Relaxed structures from a DFT study of these cases:
- Ni on Al's site in CuAl (C2/m)
- Ni on Cu's site in CuAl (C2/m)

They can include metastable forms and reference structures, such as a clean host or a free molecule. Learned potentials proposed many of the starting structures, and made any amorphous part.

A periodic cell (Al120Cu119Ni), relaxed in r2SCAN:
240
Lattice="-8.0556 -12.1939 -5.623 -8.0556 12.1939 -5.623 15.8991 0 -5.6252" pbc="T T T"
Cu -2.428 0 -15.596
Al -0.17 0 -14.36
Al -2.179 -2.035 -14.062
Al -2.179 2.035 -14.062
Al 1.805 -2.024 -13.843
Al -4.19 0 -13.848
Al 1.805 2.024 -13.843
Cu 5.698 -8.143 -12.593
Cu -0.293 -6.094 -12.601
Cu 5.698 -4.066 -12.599
Cu -0.29 -2.027 -12.609
Cu -6.278 0 -12.599
Cu -1.926 0 -12.552
Cu 5.699 0 -12.599
Cu -0.29 2.027 -12.609
Cu 5.698 4.066 -12.599
Cu -0.293 6.094 -12.601
Cu 5.698 8.143 -12.593
Cu 4.05 -6.098 -12.535
Cu -1.938 -4.064 -12.532
Cu -7.924 -2.033 -12.531
Cu 4.056 -2.033 -12.527
Cu -7.924 2.033 -12.531
Cu 4.056 2.033 -12.527
Cu -1.938 4.064 -12.532
Cu 4.05 6.098 -12.535
Al 6.431 -10.2 -11.279
Al 0.399 -8.127 -11.273
Al 6.389 -6.1 -11.276
Al 0.401 -4.062 -11.277
Al -5.584 -2.033 -11.273
Al 6.392 -2.033 -11.272
Al -11.566 0 -11.27
Cu -4.129 0 -11.254
Al 0.404 0 -11.286
Al -5.584 2.033 -11.273
Al 6.392 2.033 -11.272
Al 0.401 4.062 -11.277
Al 6.389 6.1 -11.276
Al 0.399 8.127 -11.273
Al 6.431 10.2 -11.279
Al 3.302 -8.128 -11.225
Al -2.682 -6.096 -11.223
Cu 1.853 -6.095 -11.249
Cu -4.133 -4.064 -11.249
Al 3.306 -4.064 -11.224
Cu -10.117 -2.034 -11.247
Al -2.678 -2.031 -11.228
Cu 1.855 -2.031 -11.249
Al -8.668 0 -11.222
Al 3.307 0 -11.223
Cu -10.117 2.034 -11.247
Al -2.678 2.031 -11.228
Cu 1.855 2.031 -11.249
Cu -4.133 4.064 -11.249
Al 3.306 4.064 -11.224
Al -2.682 6.096 -11.223
Cu 1.853 6.095 -11.249
Al 3.302 8.128 -11.225
Cu 5.649 -8.143 -9.977
Cu -0.342 -6.094 -9.965
Cu -6.328 -4.066 -9.962
Cu 5.646 -4.066 -9.965
Cu -12.317 -2.034 -9.968
Cu -0.34 -2.03 -9.971
Cu -6.327 0 -9.965
Cu 5.645 0 -9.964
Cu -12.317 2.034 -9.968
Cu -0.34 2.03 -9.971
Cu -6.328 4.066 -9.962
Cu 5.646 4.066 -9.965
Cu -0.342 6.094 -9.965
Cu 5.649 8.143 -9.977
Cu 3.997 -10.159 -9.902
Cu -1.989 -8.127 -9.896
Cu 4.001 -6.099 -9.9
Cu -1.988 -4.063 -9.897
Cu -7.974 -2.033 -9.896
Cu 3.999 -2.033 -9.895
Cu -13.947 0 -9.897
Cu -1.985 0 -9.904
Cu -7.974 2.033 -9.896
Cu 3.999 2.033 -9.895
Cu -1.988 4.063 -9.897
Cu 4.001 6.099 -9.9
Cu -1.989 8.127 -9.896
Cu 3.997 10.159 -9.902
Al 1.91 -10.161 -8.653
Al 7.9 -8.138 -8.656
Al 1.911 -6.096 -8.652
Al -4.077 -4.066 -8.651
Al 7.899 -4.066 -8.652
Al -10.066 -2.034 -8.652
Al -4.076 0 -8.655
Al 7.898 0 -8.651
Al -10.066 2.034 -8.652
Al -4.077 4.066 -8.651
Al 7.899 4.066 -8.652
Al 1.911 6.096 -8.652
Al 7.9 8.138 -8.656
Al 1.91 10.161 -8.653
Al -4.079 -8.129 -8.646
Al -10.065 -6.101 -8.648
Al 1.908 -2.031 -8.649
Al 1.908 2.031 -8.649
Al -10.065 6.101 -8.648
Al -4.079 8.129 -8.646
Al -0.106 -8.127 -8.436
Al -6.096 -6.102 -8.43
Al 5.884 -6.102 -8.441
Al -12.086 -4.061 -8.435
Al -0.106 -4.061 -8.436
Al -6.093 -2.033 -8.436
Al 5.881 -2.033 -8.435
Al -12.081 0 -8.434
Al -0.106 0 -8.436
Al -6.093 2.033 -8.436
Al 5.881 2.033 -8.435
Al -12.086 4.061 -8.435
Al -0.106 4.061 -8.436
Al -6.096 6.102 -8.43
Al 5.884 6.102 -8.441
Al -0.106 8.127 -8.436
Al -2.123 -10.161 -8.218
Al -8.112 -8.138 -8.215
Al 3.867 -8.129 -8.225
Al -2.123 -6.096 -8.219
Al 9.853 -6.101 -8.223
Al -8.111 -4.066 -8.219
Al 3.865 -4.066 -8.22
Al -2.121 -2.031 -8.222
Al 9.854 -2.034 -8.219
Al -8.11 0 -8.22
Al 3.863 0 -8.216
Al -2.121 2.031 -8.222
Al 9.854 2.034 -8.219
Al -8.111 4.066 -8.219
Al 3.865 4.066 -8.22
Al -2.123 6.096 -8.219
Al 9.853 6.101 -8.223
Al -8.112 8.138 -8.215
Al 3.867 8.129 -8.225
Al -2.123 10.161 -8.218
Cu -4.209 -10.159 -6.969
Cu 1.777 -8.127 -6.975
Cu -4.213 -6.099 -6.971
Cu 1.775 -4.063 -6.974
Cu -4.211 -2.033 -6.976
Cu 7.762 -2.033 -6.975
Cu 1.773 0 -6.967
Cu 13.735 0 -6.974
Cu -4.211 2.033 -6.976
Cu 7.762 2.033 -6.975
Cu 1.775 4.063 -6.974
Cu -4.213 6.099 -6.971
Cu 1.777 8.127 -6.975
Cu -4.209 10.159 -6.969
Cu -5.861 -8.143 -6.895
Cu 0.13 -6.094 -6.906
Cu -5.859 -4.066 -6.906
Cu 6.116 -4.066 -6.909
Cu 0.128 -2.03 -6.901
Cu 12.104 -2.034 -6.903
Cu -5.858 0 -6.907
Cu 6.115 0 -6.906
Cu 0.128 2.03 -6.901
Cu 12.104 2.034 -6.903
Cu -5.859 4.066 -6.906
Cu 6.116 4.066 -6.909
Cu 0.13 6.094 -6.906
Cu -5.861 8.143 -6.895
Al -6.643 -10.2 -5.592
Cu -8.056 -8.125 -5.623
Al -3.514 -8.128 -5.646
Al -0.611 -8.127 -5.598
Al -6.601 -6.1 -5.595
Cu -2.065 -6.095 -5.622
Al 2.47 -6.096 -5.648
Cu -8.056 -4.067 -5.623
Al -3.518 -4.064 -5.647
Al -0.613 -4.062 -5.594
Cu 3.921 -4.064 -5.623
Al -6.604 -2.033 -5.6
Cu -2.067 -2.031 -5.622
Al 2.465 -2.031 -5.643
Al 5.372 -2.033 -5.599
Cu 9.905 -2.034 -5.625
Cu -8.056 0 -5.623
Al -3.519 0 -5.648
Al -0.616 0 -5.585
Cu 3.917 0 -5.617
Al 8.455 0 -5.649
Al 11.354 0 -5.601
Al -6.604 2.033 -5.6
Cu -2.067 2.031 -5.622
Al 2.465 2.031 -5.643
Al 5.372 2.033 -5.599
Cu 9.905 2.034 -5.625
Cu -8.056 4.067 -5.623
Al -3.518 4.064 -5.647
Al -0.613 4.062 -5.594
Cu 3.921 4.064 -5.622
Al -6.601 6.1 -5.595
Cu -2.065 6.095 -5.622
Al 2.47 6.096 -5.648
Cu -8.056 8.125 -5.623
Al -3.514 8.128 -5.646
Al -0.611 8.127 -5.598
Al -6.643 10.2 -5.592
Cu -5.91 -8.143 -4.279
Cu -4.262 -6.098 -4.337
Cu 0.08 -6.094 -4.271
Cu -5.91 -4.066 -4.272
Cu 1.725 -4.064 -4.339
Cu -4.268 -2.033 -4.344
Cu 0.078 -2.027 -4.262
Cu 7.711 -2.033 -4.34
Cu -5.911 0 -4.273
Cu 1.714 0 -4.319
Cu 6.066 0 -4.272
Cu -4.268 2.033 -4.344
Cu 0.078 2.027 -4.262
Cu 7.711 2.033 -4.34
Cu -5.91 4.066 -4.272
Cu 1.725 4.064 -4.339
Cu -4.262 6.098 -4.337
Cu 0.08 6.094 -4.271
Cu -5.91 8.143 -4.279
Al -2.017 -2.024 -3.029
Al 3.978 0 -3.023
Al -2.017 2.024 -3.029
Al -4.026 -4.061 -2.811
Al 1.967 -2.035 -2.809
Al -4.031 0 -2.812
Al 7.95 0 -2.813
Al 1.967 2.035 -2.809
Al -4.026 4.061 -2.811
Al -0.042 0 -2.511
Cu 2.216 0 -1.275
Ni 0 0 0

A periodic cell (Al120Cu119Ni), relaxed in r2SCAN:
240
Lattice="-8.0556 -12.1939 -5.623 -8.0556 12.1939 -5.623 15.8991 0 -5.6252" pbc="T T T"
Cu -2.408 0 -15.59
Al -0.158 0 -14.276
Al -2.173 -2.032 -14.059
Al -2.173 2.032 -14.059
Al 1.798 -2.032 -13.845
Al -4.19 0 -13.843
Al 1.798 2.032 -13.845
Cu 5.698 -8.126 -12.596
Cu -0.291 -6.097 -12.597
Cu 5.697 -4.064 -12.597
Cu -0.291 -2.032 -12.598
Cu -6.279 0 -12.599
Cu 5.695 0 -12.601
Cu -0.291 2.032 -12.598
Cu 5.697 4.064 -12.597
Cu -0.291 6.097 -12.597
Cu 5.698 8.126 -12.596
Cu 4.051 -6.096 -12.53
Cu -1.938 -4.065 -12.53
Cu -7.926 -2.032 -12.532
Cu 4.049 -2.032 -12.532
Cu -1.939 0 -12.528
Cu -7.926 2.032 -12.532
Cu 4.049 2.032 -12.532
Cu -1.938 4.065 -12.53
Cu 4.051 6.096 -12.53
Al 6.391 -10.161 -11.276
Al 0.405 -8.13 -11.272
Al 6.397 -6.092 -11.273
Al 0.402 -4.065 -11.271
Al -5.588 -2.032 -11.266
Al 6.388 -2.031 -11.276
Al -11.574 0 -11.273
Al 0.401 0 -11.271
Al -5.588 2.032 -11.266
Al 6.388 2.031 -11.276
Al 0.402 4.065 -11.271
Al 6.397 6.092 -11.273
Al 0.405 8.13 -11.272
Al 6.391 10.161 -11.276
Al 3.308 -8.129 -11.218
Al -2.682 -6.097 -11.222
Cu 1.855 -6.096 -11.247
Cu -4.135 -4.064 -11.246
Al 3.307 -4.064 -11.222
Cu -10.123 -2.033 -11.249
Al -2.683 -2.032 -11.221
Cu 1.853 -2.032 -11.247
Al -8.669 0 -11.223
Cu -4.136 0 -11.242
Al 3.306 0 -11.222
Cu -10.123 2.033 -11.249
Al -2.683 2.032 -11.221
Cu 1.853 2.032 -11.247
Cu -4.135 4.064 -11.246
Al 3.307 4.064 -11.222
Al -2.682 6.097 -11.222
Cu 1.855 6.096 -11.247
Al 3.308 8.129 -11.218
Cu 5.648 -8.128 -9.965
Cu -0.341 -6.097 -9.963
Cu -6.331 -4.063 -9.961
Cu 5.649 -4.065 -9.963
Cu -12.319 -2.032 -9.964
Cu -0.343 -2.032 -9.963
Cu -6.331 0 -9.962
Cu 5.642 0 -9.965
Cu -12.319 2.032 -9.964
Cu -0.343 2.032 -9.963
Cu -6.331 4.063 -9.961
Cu 5.649 4.065 -9.963
Cu -0.341 6.097 -9.963
Cu 5.648 8.128 -9.965
Cu 4.001 -10.161 -9.896
Cu -1.987 -8.131 -9.899
Cu 4.002 -6.096 -9.896
Cu -1.99 -4.065 -9.895
Cu -7.977 -2.032 -9.897
Cu 4 -2.033 -9.897
Cu -13.967 0 -9.897
Cu -1.991 0 -9.893
Cu -7.977 2.032 -9.897
Cu 4 2.033 -9.897
Cu -1.99 4.065 -9.895
Cu 4.002 6.096 -9.896
Cu -1.987 8.131 -9.899
Cu 4.001 10.161 -9.896
Al 1.911 -10.161 -8.655
Al -4.077 -8.128 -8.652
Al 7.9 -8.13 -8.652
Al 1.911 -6.097 -8.65
Al -10.068 -2.034 -8.652
Al 1.91 -2.032 -8.65
Al 7.929 0 -8.698
Al -10.068 2.034 -8.652
Al 1.91 2.032 -8.65
Al 1.911 6.097 -8.65
Al -4.077 8.128 -8.652
Al 7.9 8.13 -8.652
Al 1.911 10.161 -8.655
Al -10.067 -6.099 -8.649
Al -4.082 -4.062 -8.647
Al 7.909 -4.055 -8.648
Al -4.08 0 -8.641
Al -4.082 4.062 -8.647
Al 7.909 4.055 -8.648
Al -10.067 6.099 -8.649
Al -0.106 -8.129 -8.435
Al -6.095 -6.092 -8.432
Al 5.886 -6.096 -8.437
Al -12.084 -4.064 -8.434
Al -0.106 -4.064 -8.434
Al 11.862 -4.061 -8.427
Al -6.107 -2.03 -8.42
Al 5.892 -2.03 -8.444
Al -12.084 0 -8.436
Al -0.108 0 -8.433
Al 11.84 0 -8.439
Al -6.107 2.03 -8.42
Al 5.892 2.03 -8.444
Al -12.084 4.064 -8.434
Al -0.106 4.064 -8.434
Al 11.862 4.061 -8.427
Al -6.095 6.092 -8.432
Al 5.886 6.096 -8.437
Al -0.106 8.129 -8.435
Al 9.85 -1.975 -8.252
Al 9.85 1.975 -8.252
Al -2.122 -10.162 -8.224
Al -8.113 -8.131 -8.22
Al 3.867 -8.128 -8.219
Al -2.124 -6.096 -8.219
Al 9.853 -6.099 -8.221
Al -8.112 -4.066 -8.216
Al 3.866 -4.063 -8.22
Al -2.125 -2.032 -8.218
Al -8.116 0 -8.223
Al 3.867 0 -8.22
Al -2.125 2.032 -8.218
Al -8.112 4.066 -8.216
Al 3.866 4.063 -8.22
Al -2.124 6.096 -8.219
Al 9.853 6.099 -8.221
Al -8.113 8.131 -8.22
Al 3.867 8.128 -8.219
Al -2.122 10.162 -8.224
Cu -4.212 -10.162 -6.976
Cu 1.776 -8.13 -6.974
Cu -4.214 -6.095 -6.972
Cu 1.775 -4.064 -6.973
Cu -4.213 -2.033 -6.973
Cu 7.767 -2.036 -6.976
Cu 1.777 0 -6.974
Cu 13.743 0 -6.983
Cu -4.213 2.033 -6.973
Cu 7.767 2.036 -6.976
Cu 1.775 4.064 -6.973
Cu -4.214 6.095 -6.972
Cu 1.776 8.13 -6.974
Cu -4.212 10.162 -6.976
Cu -5.86 -8.128 -6.908
Cu 0.128 -6.097 -6.906
Cu 6.118 -4.066 -6.911
Cu -5.862 -4.049 -6.893
Cu 0.128 -2.031 -6.904
Cu 12.109 -2.035 -6.906
Cu -5.865 0 -6.9
Cu 6.133 0 -6.928
Cu 0.128 2.031 -6.904
Cu 12.109 2.035 -6.906
Cu -5.862 4.049 -6.893
Cu 6.118 4.066 -6.911
Cu 0.128 6.097 -6.906
Cu -5.86 8.128 -6.908
Al 8.459 0 -5.661
Al -6.604 -10.161 -5.6
Cu -8.054 -8.127 -5.623
Al -3.519 -8.129 -5.649
Al -0.615 -8.129 -5.599
Al -6.604 -6.093 -5.599
Cu -2.067 -6.095 -5.622
Al 2.469 -6.097 -5.647
Al -3.518 -4.064 -5.646
Al -0.615 -4.063 -5.597
Cu 3.922 -4.064 -5.625
Cu -8.05 -4.048 -5.619
Cu -2.069 -2.025 -5.624
Al 2.472 -2.032 -5.649
Al 5.379 -2.03 -5.609
Cu 9.913 -2.031 -5.636
Cu -8.064 0 -5.637
Al -3.576 0 -5.619
Al -0.625 0 -5.596
Cu 3.926 0 -5.628
Al 11.367 0 -5.599
Cu -2.069 2.025 -5.624
Al 2.472 2.032 -5.649
Al 5.379 2.03 -5.609
Cu 9.913 2.031 -5.636
Cu -8.05 4.048 -5.619
Al -3.518 4.064 -5.646
Al -0.615 4.063 -5.597
Cu 3.922 4.064 -5.625
Al -6.604 6.093 -5.599
Cu -2.067 6.095 -5.622
Al 2.469 6.097 -5.647
Cu -8.054 8.127 -5.623
Al -3.519 8.129 -5.649
Al -0.615 8.129 -5.599
Al -6.604 10.161 -5.6
Al -6.584 -1.993 -5.535
Al -6.584 1.993 -5.535
Cu -5.91 -8.129 -4.274
Cu -4.261 -6.099 -4.337
Cu 0.08 -6.098 -4.272
Cu -5.906 -4.072 -4.272
Cu 1.728 -4.066 -4.338
Cu -4.248 -2.046 -4.333
Cu 0.08 -2.032 -4.274
Cu 7.717 -2.032 -4.344
Cu 1.725 0 -4.342
Cu 6.071 0 -4.281
Cu -4.248 2.046 -4.333
Cu 0.08 2.032 -4.274
Cu 7.717 2.032 -4.344
Cu -5.906 4.072 -4.272
Cu 1.728 4.066 -4.338
Cu -4.261 6.099 -4.337
Cu 0.08 6.098 -4.272
Cu -5.91 8.129 -4.274
Ni -5.894 0 -4.247
Al -2.011 -2.031 -3.026
Al 3.979 0 -3.032
Al -2.011 2.031 -3.026
Al 1.962 -2.032 -2.813
Al 7.952 0 -2.818
Al 1.962 2.032 -2.813
Al -0.058 0 -2.597
Cu 2.195 0 -1.286
Cu -0.002 0 -0.002

A periodic cell (Al120Cu119Ni), relaxed in r2SCAN:
240
Lattice="-8.0556 -12.1939 -5.623 -8.0556 12.1939 -5.623 15.8991 0 -5.6252" pbc="T T T"
Cu -2.404 0.002 -15.584
Al -0.155 0.003 -14.274
Al -2.168 -2.032 -14.067
Al -2.176 2.033 -14.059
Al -4.192 -0.002 -13.852
Al 1.799 -2.032 -13.844
Al 1.799 2.033 -13.844
Cu 5.698 -8.128 -12.598
Cu -0.292 -6.099 -12.598
Cu 5.698 -4.064 -12.598
Cu -0.291 -2.032 -12.598
Cu -6.278 0 -12.598
Cu 5.698 -0.001 -12.598
Cu -0.292 2.035 -12.598
Cu 5.698 4.063 -12.598
Cu -0.292 6.097 -12.597
Cu 5.703 8.113 -12.599
Cu 4.051 -6.096 -12.53
Cu -1.938 -4.065 -12.532
Cu -7.926 -2.032 -12.533
Cu 4.051 -2.032 -12.53
Cu -1.938 0 -12.532
Cu -7.926 2.032 -12.531
Cu 4.051 2.032 -12.53
Cu -1.938 4.064 -12.532
Cu 4.051 6.091 -12.539
Al 6.392 -10.161 -11.272
Al 0.408 -8.135 -11.273
Al 6.392 -6.097 -11.274
Al 0.402 -4.066 -11.272
Al -5.585 -2.032 -11.272
Al 6.393 -2.032 -11.272
Al -11.574 0 -11.271
Al 0.402 0.001 -11.272
Al -5.586 2.032 -11.272
Al 6.392 2.032 -11.274
Al 0.408 4.07 -11.273
Cu 1.862 6.116 -11.252
Al 6.392 6.097 -11.272
Al 0.4 8.132 -11.273
Al 3.334 8.17 -11.274
Al 6.319 10.162 -11.308
Al 3.307 -8.135 -11.222
Al -2.681 -6.097 -11.222
Cu 1.855 -6.101 -11.248
Cu -4.133 -4.064 -11.25
Al 3.305 -4.065 -11.222
Cu 7.844 -4.065 -11.246
Cu -10.121 -2.032 -11.247
Al -2.682 -2.032 -11.226
Cu 1.854 -2.032 -11.247
Al -8.669 0 -11.222
Cu -4.133 0 -11.25
Al 3.305 0.001 -11.222
Cu 7.844 0 -11.246
Cu -10.122 2.033 -11.247
Al -2.681 2.032 -11.222
Cu 1.855 2.036 -11.248
Cu -4.134 4.065 -11.248
Al 3.307 4.07 -11.222
Al -2.682 6.097 -11.223
Cu 7.839 8.139 -11.246
Cu 7.839 12.184 -11.246
Cu 5.647 -8.13 -9.965
Cu -0.341 -6.099 -9.965
Cu -6.328 -4.064 -9.963
Cu 5.647 -4.064 -9.964
Cu -12.319 -2.032 -9.965
Cu -0.343 -2.032 -9.964
Cu -6.328 -0.001 -9.963
Cu 5.647 0 -9.964
Cu -12.319 2.032 -9.963
Cu -0.341 2.034 -9.965
Cu -6.328 4.064 -9.962
Cu 5.647 4.065 -9.965
Cu -0.339 6.098 -9.965
Cu 5.652 8.127 -9.961
Cu 4.001 -10.178 -9.909
Cu -1.987 -8.13 -9.898
Cu 4.001 -6.099 -9.898
Cu -1.989 -4.064 -9.895
Cu -7.976 -2.032 -9.897
Cu 3.999 -2.032 -9.897
Cu -13.966 -0.001 -9.897
Cu -1.989 -0.001 -9.895
Cu -7.977 2.033 -9.896
Cu 4.001 2.035 -9.898
Cu -1.987 4.065 -9.898
Cu 4.001 6.113 -9.909
Cu -1.988 8.129 -9.898
Cu 4.006 10.162 -9.91
Al 1.913 -10.163 -8.655
Al -4.077 -8.129 -8.65
Al 7.901 -8.128 -8.652
Al -10.067 -6.097 -8.65
Al 1.911 -6.097 -8.651
Al -10.067 -2.032 -8.651
Al -10.067 2.032 -8.65
Al 1.911 2.032 -8.651
Al -4.077 4.064 -8.65
Al 7.901 4.064 -8.652
Al -10.066 6.104 -8.651
Al 1.913 6.098 -8.655
Al -4.078 8.129 -8.65
Al 7.901 8.127 -8.651
Al 1.916 10.162 -8.651
Al -4.078 -4.063 -8.648
Al 7.907 -4.052 -8.648
Al 1.908 -2.032 -8.65
Al -4.078 -0.001 -8.648
Al 7.907 -0.013 -8.648
Al -0.105 -8.13 -8.437
Al -6.094 -6.097 -8.435
Al 5.885 -6.096 -8.438
Al -12.084 -4.064 -8.434
Al -0.108 -4.065 -8.435
Al 11.862 -4.041 -8.416
Al -6.097 -2.032 -8.43
Al 5.88 -2.032 -8.435
Al -12.084 -0.001 -8.434
Al -0.108 0 -8.435
Al 11.862 -0.024 -8.416
Al -6.094 2.032 -8.435
Al 5.885 2.031 -8.438
Al -12.083 4.063 -8.435
Al -0.105 4.066 -8.437
Al -6.096 6.098 -8.434
Al 5.88 6.096 -8.436
Al -0.105 8.128 -8.436
Al -2.123 -10.161 -8.221
Al -8.113 -8.131 -8.22
Al 3.866 -8.132 -8.223
Al -2.123 -6.097 -8.22
Al 9.854 -6.092 -8.221
Al -8.112 -4.066 -8.219
Al 3.864 -4.066 -8.22
Al -2.123 -2.032 -8.214
Al 9.89 -2.032 -8.173
Al -8.112 0.001 -8.219
Al 3.864 0.001 -8.22
Al -2.123 2.033 -8.22
Al 9.854 2.028 -8.221
Al -8.113 4.066 -8.22
Al 3.866 4.067 -8.223
Al -2.123 6.096 -8.221
Al 9.855 6.097 -8.221
Al -8.109 8.129 -8.218
Al 3.864 8.132 -8.229
Al -2.124 10.162 -8.22
Cu -4.212 -10.161 -6.973
Cu 1.777 -8.131 -6.976
Cu -4.213 -6.095 -6.97
Cu 1.774 -4.065 -6.974
Cu -4.213 -2.032 -6.971
Cu 7.762 -2.032 -6.976
Ni 12.1 -2.032 -6.975
Cu 1.774 0 -6.974
Cu 13.759 0.016 -6.976
Cu -4.213 2.03 -6.97
Cu 7.764 2.032 -6.974
Cu 1.777 4.066 -6.976
Cu -4.212 6.096 -6.973
Cu 1.777 8.129 -6.975
Cu -4.214 10.162 -6.973
Cu -5.86 -8.129 -6.907
Cu 0.128 -6.097 -6.908
Cu -5.861 -4.064 -6.906
Cu 6.115 -4.066 -6.91
Cu 0.126 -2.032 -6.901
Cu -5.861 -0.001 -6.906
Cu 6.115 0.001 -6.91
Cu 0.128 2.032 -6.908
Cu 12.106 2.038 -6.916
Cu -5.86 4.065 -6.907
Cu 6.117 4.065 -6.909
Cu 0.13 6.097 -6.908
Cu -5.859 8.13 -6.904
Al 8.455 -0.002 -5.65
Al 11.389 -0.041 -5.651
Al -6.606 -10.164 -5.598
Cu -8.055 -8.131 -5.623
Al -3.52 -8.127 -5.647
Al -0.614 -8.129 -5.6
Al -6.603 -6.097 -5.598
Cu -2.067 -6.097 -5.623
Al 2.469 -6.098 -5.649
Al -3.522 -4.063 -5.637
Al -0.617 -4.064 -5.594
Cu 3.92 -4.065 -5.624
Al -6.601 -2.032 -5.583
Cu -2.07 -2.032 -5.612
Al 2.468 -2.032 -5.648
Al 5.375 -2.032 -5.6
Cu 9.903 -2.032 -5.608
Al -3.522 -0.002 -5.637
Al -0.617 0 -5.594
Cu 3.92 0 -5.624
Al -6.603 2.033 -5.598
Cu -2.067 2.032 -5.623
Al 2.469 2.033 -5.649
Al 5.374 2.032 -5.6
Cu 9.917 2.013 -5.629
Cu -8.055 4.066 -5.623
Al -3.52 4.063 -5.647
Al -0.614 4.065 -5.6
Cu 3.922 4.065 -5.625
Al -6.606 6.1 -5.598
Cu -2.067 6.097 -5.624
Al 2.47 6.098 -5.649
Al -3.518 8.129 -5.648
Al -0.613 8.129 -5.599
Al -6.615 10.162 -5.597
Cu -5.909 -8.129 -4.273
Cu -4.26 -6.093 -4.329
Cu 0.081 -6.099 -4.275
Cu -5.908 -4.068 -4.275
Cu 1.725 -4.064 -4.341
Cu -4.269 -2.032 -4.331
Cu 0.068 -2.032 -4.262
Cu 7.715 -2.032 -4.338
Cu -5.908 0.003 -4.275
Cu 1.725 -0.001 -4.341
Cu 6.068 0 -4.275
Cu -4.26 2.028 -4.329
Cu 0.081 2.034 -4.275
Cu 7.717 2.031 -4.342
Cu -5.909 4.064 -4.273
Cu 1.727 4.066 -4.339
Cu -4.263 6.097 -4.34
Cu 0.079 6.097 -4.273
Cu -5.911 8.131 -4.274
Al -2.023 -2.032 -3.003
Al 3.978 0.001 -3.027
Al -2.01 2.026 -3.028
Al 1.96 -2.032 -2.812
Al 7.951 0.001 -2.813
Al 1.96 2.031 -2.811
Al -4.027 4.067 -2.812
Al -0.054 0.001 -2.595
Cu 2.197 -0.001 -1.281
